Relaxed structures: P213 RhSi(111) on P42/mnm TiO2(110)

2 cells of RhSi(111) on 4 of TiO2(110), with [10-1] along [1-10]; the film is strained by +3.2% and −1.9% in the plane and −0.2% along its normal. The learned potential PET-MAD placed the film on the substrate, for up to three pairs of terminations. DFT then relaxed up to 6 Å on each side of the interface, with the rest of the substrate held and the rest of the film rigid, and the same atoms of each slab alone.

The interface (96 O, 40 Rh, 40 Si and 48 Ti atoms), relaxed in r2SCAN+rVV10:
224
Lattice="0 6.4877 0 -11.8296 0 0 0 0 46.08" pbc="T T F"
O -11.819 6.484 6.69
O -8.862 6.484 6.69
O -5.905 6.484 6.69
O -2.947 6.484 6.69
Ti -10.333 0.003 7.752
Ti -7.375 0.003 7.752
Ti -4.418 0.003 7.752
Ti -1.461 0.003 7.752
O -10.346 2.026 7.818
O -7.389 2.026 7.818
O -4.431 2.026 7.818
O -1.474 2.026 7.818
O -10.345 4.46 7.824
O -7.387 4.46 7.824
O -4.43 4.46 7.824
O -1.473 4.46 7.824
Ti -11.826 3.245 8.145
Ti -8.869 3.245 8.145
Ti -5.911 3.245 8.145
Ti -2.954 3.245 8.145
O -8.872 0.003 9.228
O -5.915 0.003 9.228
O -2.957 0.003 9.228
O 0 0.003 9.228
O -8.872 3.242 9.943
O -5.915 3.242 9.943
O -2.957 3.242 9.943
O 0 3.242 9.943
Ti -11.818 6.487 11.08
Ti -8.861 6.487 11.08
Ti -5.903 6.487 11.08
Ti -2.946 6.487 11.08
O -10.351 1.298 11.19
O -7.394 1.298 11.19
O -4.436 1.298 11.19
O -1.479 1.298 11.19
O -10.352 5.187 11.189
O -7.394 5.187 11.189
O -4.437 5.187 11.189
O -1.48 5.187 11.189
Ti -10.351 3.243 11.301
Ti -7.394 3.243 11.301
Ti -4.437 3.243 11.301
Ti -1.479 3.243 11.301
O -8.872 3.244 12.477
O -5.915 3.244 12.477
O -2.957 3.244 12.477
O 0 3.244 12.477
O -8.872 0 13.181
O -5.915 0 13.181
O -2.957 0 13.181
O 0 0 13.181
Ti -10.351 0 14.451
Ti -7.394 0 14.451
Ti -4.436 0 14.451
Ti -1.479 0 14.451
O -10.351 1.974 14.451
O -7.394 1.974 14.451
O -4.436 1.974 14.451
O -1.479 1.974 14.451
Ti -8.872 3.244 14.451
Ti -5.915 3.244 14.451
Ti -2.957 3.244 14.451
Ti 0 3.244 14.451
O -10.351 4.514 14.451
O -7.394 4.514 14.451
O -4.436 4.514 14.451
O -1.479 4.514 14.451
O -8.872 0 15.72
O -5.915 0 15.72
O -2.957 0 15.72
O 0 0 15.72
O -8.872 3.244 16.425
O -5.915 3.244 16.425
O -2.957 3.244 16.425
O 0 3.244 16.425
Ti -8.872 0 17.694
Ti -5.915 0 17.694
Ti -2.957 0 17.694
Ti 0 0 17.694
O -10.351 1.27 17.694
O -7.394 1.27 17.694
O -4.436 1.27 17.694
O -1.479 1.27 17.694
Ti -10.351 3.244 17.694
Ti -7.394 3.244 17.694
Ti -4.436 3.244 17.694
Ti -1.479 3.244 17.694
O -10.351 5.218 17.694
O -7.394 5.218 17.694
O -4.436 5.218 17.694
O -1.479 5.218 17.694
O -8.872 3.244 18.964
O -5.915 3.244 18.964
O -2.957 3.244 18.964
O 0 3.244 18.964
O -8.872 0 19.668
O -5.915 0 19.668
O -2.957 0 19.668
O 0 0 19.668
Ti -10.335 0.012 20.866
Ti -7.391 0.012 20.898
Ti -4.428 0.032 20.922
Ti -1.516 0.03 20.894
O -10.347 1.963 20.913
O -7.393 1.961 20.928
O -4.425 1.966 20.926
O -1.481 1.973 20.917
Ti -11.819 3.244 20.884
Ti -5.914 3.251 20.901
Ti -2.958 3.269 20.935
Ti -8.87 3.239 20.988
O -10.356 4.52 20.981
O -7.388 4.513 20.979
O -4.438 4.524 20.967
O -1.462 4.528 20.976
O -8.881 0.013 22.22
O -5.915 0.031 22.235
O -0.017 0.085 22.244
O -2.936 0.02 22.258
O -11.799 3.125 22.901
O -5.892 3.132 22.906
O -2.945 3.204 22.92
O -8.871 3.127 22.961
Ti -11.797 6.46 24.03
Ti -8.891 0.042 24.101
Ti -7.314 3.238 24.141
Ti -1.424 3.311 24.052
O -10.414 5.213 24.13
O -7.369 5.179 24.087
Ti -5.974 6.451 24.077
Ti -3.079 6.272 24.173
O -4.449 1.146 24.284
Ti -4.469 3.09 24.261
Ti -10.385 3.246 24.278
O -4.478 5.114 24.251
O -1.453 5.196 24.266
O -10.345 1.232 24.422
O -7.41 1.221 24.387
O -1.439 1.204 24.581
O -5.901 3.208 25.415
O -0.017 3.274 25.388
O -2.883 2.91 25.472
O -8.85 3.661 25.56
Si -2.179 1.516 26.158
Si -8.643 5.146 26.518
Rh -10.459 0.169 27.322
Rh -4.923 3.472 27.313
Rh -3.196 6.195 27.308
Rh -0.374 2.616 27.363
Rh -6.417 5.881 27.357
Rh -9.194 2.761 27.554
Si -2.149 4.151 28.041
Si -0.972 0.324 28.066
Si -4.977 1.253 28.089
Si -8.016 0.866 28.17
Si -7.008 3.57 28.216
Si -10.907 4.544 28.165
Rh -2.727 2.01 28.905
Rh -8.634 5.168 29.028
Si -4.675 5.174 29.019
Si -10.684 1.897 29.13
Rh -6.414 0.308 30.024
Rh -5.224 2.913 30.019
Rh -0.554 3.576 30
Rh -2.297 5.869 29.967
Rh -11.197 6.167 30.023
Rh -8.183 2.586 30.087
Si -4.03 0.91 30.789
Si -1.087 1.347 30.82
Si -2.957 3.585 30.795
Si -9.968 4.149 30.848
Si -6.931 4.571 30.849
Si -8.858 0.319 30.86
Rh -10.583 1.949 31.616
Rh -4.645 5.196 31.619
Si -6.6 1.945 31.83
Si -0.73 5.205 31.813
Rh -2.477 0.315 32.682
Rh -4.258 2.582 32.678
Rh -1.307 2.923 32.692
Rh -8.391 3.559 32.682
Rh -10.172 5.826 32.678
Rh -7.222 6.167 32.692
Si -4.91 0.309 33.517
Si -0.083 0.922 33.516
Si -8.937 1.335 33.523
Si -10.825 3.553 33.517
Si -5.997 4.166 33.516
Si -3.022 4.579 33.523
Rh -6.622 1.953 34.315
Rh -0.707 5.197 34.315
Si -2.685 1.956 34.473
Si -8.6 5.2 34.473
Rh -10.396 0.318 35.347
Rh -4.481 3.562 35.347
Rh -0.239 2.619 35.358
Rh -9.166 2.868 35.394
Rh -6.154 5.862 35.358
Rh -3.251 6.112 35.394
Si -0.921 0.325 36.205
Si -4.947 1.331 36.215
Si -6.836 3.568 36.205
Si -10.862 4.575 36.215
Si -7.874 0.958 36.252
Si -1.96 4.202 36.252
Rh -2.618 1.974 36.84
Rh -8.533 5.218 36.84
Si -10.553 1.93 37.145
Si -4.638 5.174 37.145
Rh -6.475 0.271 38.084
Rh -8.027 2.757 38.074
Rh -5.059 2.806 38.059
Rh -0.56 3.515 38.084
Rh -2.112 6.001 38.074
Rh -10.974 6.05 38.059
Si -8.751 0.445 38.791
Si -4.011 0.866 38.83
Si -2.836 3.689 38.791
Si -9.926 4.11 38.83
Si -0.77 1.256 38.894
Si -6.685 4.499 38.894
Rh -10.408 1.946 39.423
Rh -4.493 5.19 39.423

The strained slab of P213 RhSi(111) alone (40 Rh and 40 Si atoms), relaxed in r2SCAN+rVV10:
80
Lattice="0 6.4877 0 -11.8296 0 0 0 0 25.92" pbc="T T F"
Si -2.656 1.965 6.561
Si -8.571 5.209 6.562
Rh -10.414 0.26 7.341
Rh -0.341 2.621 7.306
Rh -9.121 2.899 7.336
Rh -4.499 3.504 7.341
Rh -6.256 5.864 7.306
Rh -3.206 6.142 7.336
Si -0.979 0.34 7.97
Si -8.011 0.857 7.965
Si -4.941 1.294 8.008
Si -6.894 3.584 7.97
Si -2.096 4.101 7.965
Si -10.856 4.538 8.007
Si -10.561 1.949 9.038
Rh -2.671 1.925 8.995
Rh -8.585 5.169 8.995
Si -4.646 5.193 9.037
Rh -6.383 0.305 9.928
Rh -8.18 2.553 9.93
Rh -0.468 3.549 9.928
Rh -2.264 5.797 9.93
Rh -5.248 2.915 9.954
Rh -11.162 6.158 9.954
Si -8.822 0.331 10.766
Si -4.026 0.897 10.764
Si -1.014 1.307 10.763
Si -2.907 3.575 10.766
Si -9.941 4.141 10.764
Si -6.929 4.551 10.763
Rh -10.539 1.936 11.544
Rh -4.623 5.18 11.544
Si -6.601 1.941 11.734
Si -0.686 5.184 11.734
Rh -2.44 0.302 12.606
Rh -4.221 2.569 12.602
Rh -1.27 2.91 12.617
Rh -8.355 3.546 12.606
Rh -10.136 5.813 12.602
Rh -7.185 6.154 12.617
Si -4.873 0.296 13.441
Si -0.046 0.909 13.44
Si -8.9 1.322 13.447
Si -10.788 3.54 13.441
Si -5.961 4.153 13.44
Si -2.985 4.566 13.447
Rh -6.585 1.94 14.239
Rh -0.67 5.184 14.239
Si -2.648 1.943 14.398
Si -8.563 5.187 14.398
Rh -10.359 0.305 15.272
Rh -0.202 2.606 15.283
Rh -9.129 2.855 15.319
Rh -4.444 3.549 15.272
Rh -6.117 5.85 15.283
Rh -3.214 6.099 15.319
Si -0.885 0.312 16.129
Si -4.91 1.319 16.14
Si -6.8 3.556 16.129
Si -10.825 4.562 16.14
Si -7.838 0.945 16.176
Si -1.923 4.189 16.176
Rh -2.581 1.961 16.764
Rh -8.496 5.205 16.764
Si -10.516 1.917 17.069
Si -4.601 5.161 17.069
Rh -6.438 0.258 18.009
Rh -7.99 2.744 17.999
Rh -5.023 2.793 17.984
Rh -0.523 3.502 18.009
Rh -10.938 6.037 17.984
Rh -2.075 5.988 17.999
Si -8.714 0.433 18.716
Si -2.799 3.676 18.716
Si -3.974 0.853 18.754
Si -0.734 1.243 18.819
Si -9.889 4.097 18.754
Si -6.648 4.487 18.819
Rh -10.371 1.933 19.348
Rh -4.456 5.177 19.348

The interface (96 O, 40 Rh, 40 Si and 48 Ti atoms), relaxed in r2SCAN+rVV10:
224
Lattice="0 6.4877 0 -11.8296 0 0 0 0 46.08" pbc="T T F"
O -11.819 6.484 6.966
O -8.862 6.484 6.966
O -5.905 6.484 6.966
O -2.947 6.484 6.966
Ti -10.333 0.003 8.028
Ti -7.375 0.003 8.028
Ti -4.418 0.003 8.028
Ti -1.461 0.003 8.028
O -10.346 2.026 8.094
O -7.389 2.026 8.094
O -4.431 2.026 8.094
O -1.474 2.026 8.094
O -10.345 4.46 8.1
O -7.387 4.46 8.1
O -4.43 4.46 8.1
O -1.473 4.46 8.1
Ti -11.826 3.245 8.421
Ti -8.869 3.245 8.421
Ti -5.911 3.245 8.421
Ti -2.954 3.245 8.421
O -8.872 0.003 9.504
O -5.915 0.003 9.504
O -2.957 0.003 9.504
O 0 0.003 9.504
O -8.872 3.242 10.218
O -5.915 3.242 10.218
O -2.957 3.242 10.218
O 0 3.242 10.218
Ti -11.818 6.487 11.356
Ti -8.861 6.487 11.356
Ti -5.903 6.487 11.356
Ti -2.946 6.487 11.356
O -10.351 1.298 11.465
O -7.394 1.298 11.465
O -4.436 1.298 11.465
O -1.479 1.298 11.465
O -10.352 5.187 11.465
O -7.394 5.187 11.465
O -4.437 5.187 11.465
O -1.48 5.187 11.465
Ti -10.351 3.243 11.577
Ti -7.394 3.243 11.577
Ti -4.437 3.243 11.577
Ti -1.479 3.243 11.577
O -8.872 3.244 12.753
O -5.915 3.244 12.753
O -2.957 3.244 12.753
O 0 3.244 12.753
O -8.872 0 13.457
O -5.915 0 13.457
O -2.957 0 13.457
O 0 0 13.457
Ti -10.351 0 14.726
Ti -7.394 0 14.726
Ti -4.436 0 14.726
Ti -1.479 0 14.726
O -10.351 1.974 14.726
O -7.394 1.974 14.726
O -4.436 1.974 14.726
O -1.479 1.974 14.726
Ti -8.872 3.244 14.726
Ti -5.915 3.244 14.726
Ti -2.957 3.244 14.726
Ti 0 3.244 14.726
O -10.351 4.514 14.726
O -7.394 4.514 14.726
O -4.436 4.514 14.726
O -1.479 4.514 14.726
O -8.872 0 15.996
O -5.915 0 15.996
O -2.957 0 15.996
O 0 0 15.996
O -8.872 3.244 16.701
O -5.915 3.244 16.701
O -2.957 3.244 16.701
O 0 3.244 16.701
Ti -8.872 0 17.97
Ti -5.915 0 17.97
Ti -2.957 0 17.97
Ti 0 0 17.97
O -10.351 1.27 17.97
O -7.394 1.27 17.97
O -4.436 1.27 17.97
O -1.479 1.27 17.97
Ti -10.351 3.244 17.97
Ti -7.394 3.244 17.97
Ti -4.436 3.244 17.97
Ti -1.479 3.244 17.97
O -10.351 5.218 17.97
O -7.394 5.218 17.97
O -4.436 5.218 17.97
O -1.479 5.218 17.97
O -8.872 3.244 19.24
O -5.915 3.244 19.24
O -2.957 3.244 19.24
O 0 3.244 19.24
O -8.872 0 19.944
O -5.915 0 19.944
O -2.957 0 19.944
O 0 0 19.944
Ti -1.484 6.47 21.139
Ti -10.322 0.011 21.175
Ti -7.393 0.011 21.205
O -10.34 1.969 21.218
O -7.39 1.97 21.228
O -4.441 1.962 21.208
O -1.473 1.964 21.2
Ti -5.91 3.245 21.17
Ti -2.96 3.208 21.234
Ti -0.002 3.239 21.161
Ti -8.872 3.263 21.205
O -10.354 4.525 21.222
O -7.381 4.522 21.221
O -4.423 4.517 21.241
O -1.483 4.518 21.243
Ti -4.457 6.471 21.182
O -5.917 0 22.524
O -2.948 0.041 22.506
O -0.004 0.024 22.503
O -8.864 6.47 22.526
O -2.959 3.142 23.239
O -11.826 3.202 23.157
O -5.881 3.217 23.191
O -8.851 3.265 23.196
Ti -11.8 6.459 24.325
Ti -2.954 0.056 24.351
Ti -10.389 3.185 24.442
Ti -7.341 3.17 24.378
Ti -1.426 3.304 24.408
O -4.429 5.229 24.417
O -1.457 5.224 24.436
Ti -8.872 6.416 24.425
Ti -5.877 6.482 24.411
O -10.359 1.211 24.49
O -7.369 1.215 24.534
Ti -4.455 3.279 24.532
O -10.344 5.193 24.567
O -7.39 5.184 24.644
O -1.467 1.245 24.706
O -4.405 1.256 24.665
O -11.804 3.247 25.643
O -5.918 3.205 25.707
O -8.884 2.941 25.757
O -2.936 3.641 25.875
Rh -6.557 5.056 26.908
Rh -0.739 1.711 26.958
Si -8.568 1.888 27.04
Si -2.667 4.994 26.963
Rh -4.298 0.08 27.701
Rh -6.297 2.418 27.744
Rh -0.441 5.576 27.83
Rh -9.138 6.223 27.791
Rh -10.303 3.48 27.92
Rh -3.332 2.73 27.962
Si -6.799 0.193 28.502
Si -10.918 1.175 28.531
Si -2.055 0.737 28.611
Si -0.938 3.352 28.621
Si -8.011 4.093 28.571
Si -4.99 4.45 28.576
Rh -8.517 1.853 29.504
Rh -2.631 5.039 29.503
Si -4.722 1.779 29.553
Si -10.488 5.115 29.576
Rh -6.363 3.447 30.442
Rh -8.141 5.706 30.435
Rh -5.203 6.035 30.45
Rh -0.416 0.156 30.469
Rh -2.2 2.424 30.503
Rh -11.107 2.761 30.489
Si -2.868 0.176 31.31
Si -9.879 0.779 31.287
Si -6.904 1.199 31.299
Si -8.787 3.449 31.305
Si -3.97 4.012 31.294
Si -0.971 4.426 31.306
Rh -4.589 1.806 32.07
Rh -10.495 5.047 32.094
Si -0.635 1.815 32.275
Si -6.549 5.059 32.275
Rh -8.312 0.173 33.147
Rh -10.092 2.44 33.143
Rh -2.397 3.417 33.147
Rh -4.178 5.684 33.143
Rh -7.142 2.782 33.157
Rh -1.227 6.025 33.157
Si -10.745 0.167 33.982
Si -5.918 0.781 33.981
Si -2.942 1.194 33.988
Si -4.83 3.411 33.982
Si -0.003 4.024 33.981
Si -8.857 4.438 33.988
Rh -0.616 1.815 34.761
Rh -6.531 5.059 34.761
Si -8.521 1.815 34.93
Si -2.606 5.059 34.93
Rh -4.383 0.174 35.83
Rh -6.08 2.469 35.828
Rh -3.17 2.742 35.843
Rh -10.298 3.418 35.83
Rh -0.165 5.713 35.828
Rh -9.085 5.986 35.843
Si -6.769 0.166 36.645
Si -0.855 3.409 36.645
Si -1.899 0.792 36.656
Si -10.784 1.195 36.654
Si -7.814 4.036 36.656
Si -4.869 4.439 36.654
Rh -8.449 1.816 37.328
Rh -2.534 5.06 37.328
Si -4.524 1.803 37.746
Si -10.438 5.047 37.746
Rh -0.374 0.081 38.532
Rh -2.25 2.521 38.517
Rh -10.901 2.803 38.527
Rh -6.289 3.325 38.532
Rh -8.165 5.765 38.517
Rh -4.986 6.047 38.527
Si -2.796 0.313 39.121
Si -8.711 3.557 39.121
Si -9.969 0.675 39.181
Si -6.676 1.091 39.15
Si -4.054 3.919 39.181
Si -0.761 4.335 39.15

The strained slab of P213 RhSi(111) alone (40 Rh and 40 Si atoms), relaxed in r2SCAN+rVV10:
80
Lattice="0 6.4877 0 -11.8296 0 0 0 0 25.6" pbc="T T F"
Rh -0.631 1.821 6.682
Rh -6.546 5.066 6.682
Si -8.49 1.821 6.814
Si -2.575 5.064 6.814
Rh -4.242 0.155 7.547
Rh -6.239 2.337 7.538
Rh -10.157 3.399 7.547
Rh -0.325 5.581 7.538
Rh -3.236 2.874 7.572
Rh -9.151 6.117 7.572
Si -1.994 0.769 8.244
Si -10.853 1.178 8.243
Si -7.909 4.013 8.243
Si -4.938 4.422 8.243
Si -6.803 0.165 8.3
Si -0.888 3.408 8.299
Rh -8.497 1.803 9.259
Si -4.582 1.817 9.288
Rh -2.582 5.047 9.259
Si -10.498 5.061 9.288
Rh -0.409 0.179 10.162
Rh -2.187 2.425 10.172
Rh -11.085 2.769 10.169
Rh -6.324 3.422 10.162
Rh -8.101 5.669 10.172
Rh -5.17 6.013 10.169
Si -2.833 0.195 11.031
Si -9.867 0.765 11.016
Si -6.86 1.175 11.023
Si -8.748 3.438 11.031
Si -3.952 4.009 11.016
Si -0.945 4.419 11.023
Rh -4.559 1.797 11.788
Rh -10.473 5.041 11.788
Si -0.606 1.807 11.988
Si -6.521 5.051 11.988
Rh -8.283 0.166 12.86
Rh -10.064 2.433 12.856
Rh -7.114 2.774 12.87
Rh -2.368 3.41 12.86
Rh -4.149 5.676 12.856
Rh -1.199 6.018 12.87
Si -10.716 0.16 13.695
Si -5.889 0.773 13.694
Si -2.914 1.186 13.701
Si -4.802 3.404 13.695
Si -11.804 4.017 13.694
Si -8.829 4.43 13.701
Rh -0.588 1.807 14.473
Rh -6.503 5.051 14.473
Si -8.493 1.807 14.643
Si -2.578 5.051 14.643
Rh -4.355 0.166 15.543
Rh -6.052 2.462 15.541
Rh -10.269 3.41 15.543
Rh -0.137 5.705 15.541
Rh -3.142 2.735 15.556
Rh -9.057 5.979 15.556
Si -6.741 0.158 16.358
Si -1.87 0.785 16.369
Si -10.755 1.188 16.367
Si -0.826 3.402 16.358
Si -7.785 4.029 16.369
Si -4.84 4.432 16.367
Rh -8.421 1.808 17.04
Rh -2.506 5.052 17.04
Si -4.495 1.796 17.459
Si -10.41 5.039 17.459
Rh -0.346 0.074 18.244
Rh -2.222 2.514 18.23
Rh -10.872 2.796 18.239
Rh -6.26 3.318 18.244
Rh -8.137 5.758 18.23
Rh -4.957 6.039 18.239
Si -2.767 0.305 18.834
Si -8.682 3.549 18.834
Si -9.941 0.668 18.894
Si -6.648 1.084 18.863
Si -4.026 3.912 18.894
Si -0.733 4.328 18.863

The interface (96 O, 40 Rh, 40 Si and 48 Ti atoms), relaxed in r2SCAN+rVV10:
224
Lattice="0 6.4877 0 -11.8296 0 0 0 0 46.08" pbc="T T F"
O -11.819 6.484 6.563
O -8.862 6.484 6.563
O -5.905 6.484 6.563
O -2.947 6.484 6.563
Ti -10.333 0.003 7.625
Ti -7.375 0.003 7.625
Ti -4.418 0.003 7.625
Ti -1.461 0.003 7.625
O -10.346 2.026 7.691
O -7.389 2.026 7.691
O -4.431 2.026 7.691
O -1.474 2.026 7.691
O -10.345 4.46 7.697
O -7.387 4.46 7.697
O -4.43 4.46 7.697
O -1.473 4.46 7.697
Ti -11.826 3.245 8.018
Ti -8.869 3.245 8.018
Ti -5.911 3.245 8.018
Ti -2.954 3.245 8.018
O -8.872 0.003 9.101
O -5.915 0.003 9.101
O -2.957 0.003 9.101
O 0 0.003 9.101
O -8.872 3.242 9.815
O -5.915 3.242 9.815
O -2.957 3.242 9.815
O 0 3.242 9.815
Ti -11.818 6.487 10.953
Ti -8.861 6.487 10.953
Ti -5.903 6.487 10.953
Ti -2.946 6.487 10.953
O -10.351 1.298 11.062
O -7.394 1.298 11.062
O -4.436 1.298 11.062
O -1.479 1.298 11.062
O -10.352 5.187 11.062
O -7.394 5.187 11.062
O -4.437 5.187 11.062
O -1.48 5.187 11.062
Ti -10.351 3.243 11.174
Ti -7.394 3.243 11.174
Ti -4.437 3.243 11.174
Ti -1.479 3.243 11.174
O -8.872 3.244 12.35
O -5.915 3.244 12.35
O -2.957 3.244 12.35
O 0 3.244 12.35
O -8.872 0 13.054
O -5.915 0 13.054
O -2.957 0 13.054
O 0 0 13.054
Ti -10.351 0 14.324
Ti -7.394 0 14.324
Ti -4.436 0 14.324
Ti -1.479 0 14.324
O -10.351 1.974 14.324
O -7.394 1.974 14.324
O -4.436 1.974 14.324
O -1.479 1.974 14.324
Ti -8.872 3.244 14.324
Ti -5.915 3.244 14.324
Ti -2.957 3.244 14.324
Ti 0 3.244 14.324
O -10.351 4.514 14.324
O -7.394 4.514 14.324
O -4.436 4.514 14.324
O -1.479 4.514 14.324
O -8.872 0 15.594
O -5.915 0 15.594
O -2.957 0 15.594
O 0 0 15.594
O -8.872 3.244 16.298
O -5.915 3.244 16.298
O -2.957 3.244 16.298
O 0 3.244 16.298
Ti -8.872 0 17.567
Ti -5.915 0 17.567
Ti -2.957 0 17.567
Ti 0 0 17.567
O -10.351 1.27 17.567
O -7.394 1.27 17.567
O -4.436 1.27 17.567
O -1.479 1.27 17.567
Ti -10.351 3.244 17.567
Ti -7.394 3.244 17.567
Ti -4.436 3.244 17.567
Ti -1.479 3.244 17.567
O -10.351 5.218 17.567
O -7.394 5.218 17.567
O -4.436 5.218 17.567
O -1.479 5.218 17.567
O -8.872 3.244 18.837
O -5.915 3.244 18.837
O -2.957 3.244 18.837
O 0 3.244 18.837
O -8.872 0 19.541
O -5.915 0 19.541
O -2.957 0 19.541
O 0 0 19.541
Ti -10.316 6.454 20.75
Ti -1.481 6.458 20.714
O -10.335 1.959 20.824
O -4.449 1.956 20.821
O -1.477 1.953 20.793
Ti -11.824 3.209 20.828
Ti -5.916 3.244 20.848
Ti -2.958 3.222 20.822
O -10.365 4.527 20.801
O -7.391 4.532 20.789
O -4.425 4.528 20.806
O -1.478 4.524 20.819
Ti -7.384 6.469 20.807
Ti -4.467 6.47 20.763
O -7.395 1.963 20.85
Ti -8.869 3.237 20.856
O -11.827 0.017 22.088
O -2.951 0.007 22.094
O -8.874 6.438 22.136
O -5.914 6.458 22.136
O -11.823 3.212 22.766
O -2.955 3.208 22.753
O -8.876 3.35 22.78
O -5.922 3.343 22.774
Ti -11.824 0.015 23.886
Ti -2.944 6.474 23.898
Ti -8.868 0.017 23.999
Ti -5.893 0.069 24.014
O -7.405 1.26 24.005
Ti -1.482 3.248 24.045
Ti -10.339 3.257 24.134
Ti -4.446 3.272 24.114
O -1.459 5.269 24.071
O -10.367 1.244 24.168
O -4.384 1.257 24.155
O -1.478 1.252 24.244
Ti -7.384 3.255 24.153
O -10.357 5.263 24.21
O -4.449 5.279 24.18
O -7.371 5.274 24.444
O -8.879 3.062 25.27
O -5.888 3.054 25.282
O -0.039 3.359 25.302
O -2.944 3.452 25.251
Rh -7.289 5.583 26.933
Rh -8.764 1.625 27.012
Rh -5.765 1.61 27.019
Rh -11.676 4.747 27.025
Rh -2.832 4.699 27.028
Rh -1.354 2.293 27.077
Si -9.538 5.742 27.582
Si -4.671 6.115 27.601
Si -1.578 0.07 27.706
Si -3.608 2.358 27.768
Si -7.473 3.415 27.816
Si -10.517 2.916 27.877
Rh -11.184 0.737 28.525
Rh -5.248 4.012 28.564
Si -7.243 0.727 28.658
Si -1.298 3.972 28.767
Rh -4.816 1.391 29.639
Rh -10.725 4.663 29.63
Rh -7.762 4.972 29.645
Rh -3.076 5.566 29.605
Rh -1.85 1.671 29.66
Rh -8.966 2.351 29.678
Si -9.485 0.126 30.437
Si -11.394 2.356 30.433
Si -6.544 2.95 30.433
Si -3.584 3.364 30.441
Si -5.476 5.616 30.425
Si -0.642 6.182 30.436
Rh -7.174 0.749 31.245
Rh -1.266 3.982 31.262
Si -3.251 0.738 31.424
Si -9.148 4.012 31.436
Rh -0.864 1.378 32.288
Rh -9.743 1.72 32.303
Rh -4.998 2.355 32.292
Rh -6.779 4.622 32.288
Rh -3.829 4.963 32.303
Rh -10.913 5.599 32.292
Si -5.543 0.132 33.133
Si -7.431 2.349 33.127
Si -2.604 2.962 33.126
Si -11.458 3.376 33.133
Si -1.516 5.593 33.127
Si -8.519 6.206 33.126
Rh -3.228 0.749 33.925
Rh -9.143 3.993 33.925
Si -11.122 0.753 34.116
Si -5.207 3.997 34.116
Rh -8.679 1.433 34.997
Rh -5.758 1.661 35.018
Rh -1.095 2.351 34.976
Rh -2.764 4.677 34.997
Rh -11.672 4.905 35.018
Rh -7.01 5.594 34.976
Si -1.545 0.126 35.819
Si -3.454 2.366 35.798
Si -7.46 3.37 35.819
Si -9.369 5.61 35.798
Si -10.422 2.986 35.85
Si -4.507 6.23 35.85
Rh -11.052 0.759 36.488
Rh -5.137 4.003 36.488
Si -7.168 0.723 36.727
Si -1.253 3.967 36.727
Rh -1.702 1.554 37.743
Rh -7.617 4.798 37.743
Rh -4.59 1.546 37.768
Rh -9.069 2.38 37.804
Rh -10.505 4.79 37.768
Rh -3.154 5.624 37.804
Si -9.29 0.15 38.546
Si -11.349 2.405 38.471
Si -6.431 2.921 38.498
Si -3.375 3.394 38.546
Si -5.434 5.649 38.471
Si -0.517 6.165 38.498
Rh -7.051 0.755 38.963
Rh -1.137 3.999 38.963
Si -3.116 0.78 39.583
Si -9.031 4.024 39.583

The strained slab of P213 RhSi(111) alone (40 Rh and 40 Si atoms), relaxed in r2SCAN+rVV10:
80
Lattice="0 6.4877 0 -11.8296 0 0 0 0 25.6" pbc="T T F"
Rh -8.69 1.559 6.543
Rh -2.775 4.803 6.543
Rh -5.828 1.622 6.568
Rh -1.315 2.45 6.557
Rh -11.742 4.865 6.568
Rh -7.23 5.694 6.557
Si -3.621 2.466 7.036
Si -9.535 5.71 7.036
Si -1.578 0.219 7.129
Si -10.533 2.944 7.09
Si -7.493 3.463 7.129
Si -4.619 6.188 7.09
Rh -11.154 0.814 7.953
Rh -5.239 4.058 7.953
Si -7.234 0.805 8.249
Si -1.319 4.049 8.248
Rh -4.733 1.51 9.093
Rh -1.808 1.69 9.145
Rh -9.044 2.412 9.121
Rh -10.648 4.754 9.093
Rh -7.723 4.934 9.145
Rh -3.13 5.656 9.121
Si -9.459 0.188 9.908
Si -11.383 2.425 9.881
Si -6.495 3.001 9.898
Si -3.544 3.432 9.908
Si -5.468 5.668 9.881
Si -0.581 6.245 9.898
Rh -7.148 0.806 10.707
Rh -1.233 4.051 10.707
Si -3.216 0.806 10.904
Si -9.131 4.05 10.904
Rh -0.829 1.433 11.769
Rh -9.709 1.775 11.783
Rh -4.963 2.41 11.773
Rh -6.744 4.677 11.769
Rh -3.794 5.018 11.783
Rh -10.878 5.654 11.773
Si -5.508 0.187 12.614
Si -7.396 2.404 12.608
Si -2.569 3.017 12.607
Si -11.423 3.43 12.614
Si -1.481 5.648 12.608
Si -8.484 6.261 12.607
Rh -3.193 0.804 13.406
Rh -9.108 4.048 13.406
Si -11.087 0.808 13.596
Si -5.173 4.051 13.596
Rh -8.644 1.488 14.478
Rh -5.723 1.716 14.499
Rh -1.06 2.406 14.457
Rh -2.729 4.732 14.478
Rh -11.637 4.96 14.499
Rh -6.975 5.649 14.457
Si -1.51 0.181 15.3
Si -3.419 2.421 15.278
Si -10.387 3.041 15.331
Si -7.425 3.425 15.3
Si -9.334 5.665 15.278
Si -4.472 6.285 15.331
Rh -11.017 0.814 15.969
Rh -5.102 4.058 15.969
Si -7.133 0.778 16.207
Si -1.218 4.022 16.207
Rh -4.555 1.601 17.248
Rh -1.667 1.609 17.223
Rh -10.47 4.845 17.248
Rh -7.582 4.853 17.223
Rh -9.034 2.435 17.285
Rh -3.119 5.679 17.285
Si -9.255 0.205 18.027
Si -11.314 2.46 17.951
Si -6.397 2.976 17.978
Si -3.34 3.449 18.027
Si -5.399 5.704 17.951
Si -0.482 6.22 17.978
Rh -7.016 0.811 18.444
Rh -1.102 4.054 18.444
Si -3.082 0.835 19.064
Si -8.996 4.079 19.064
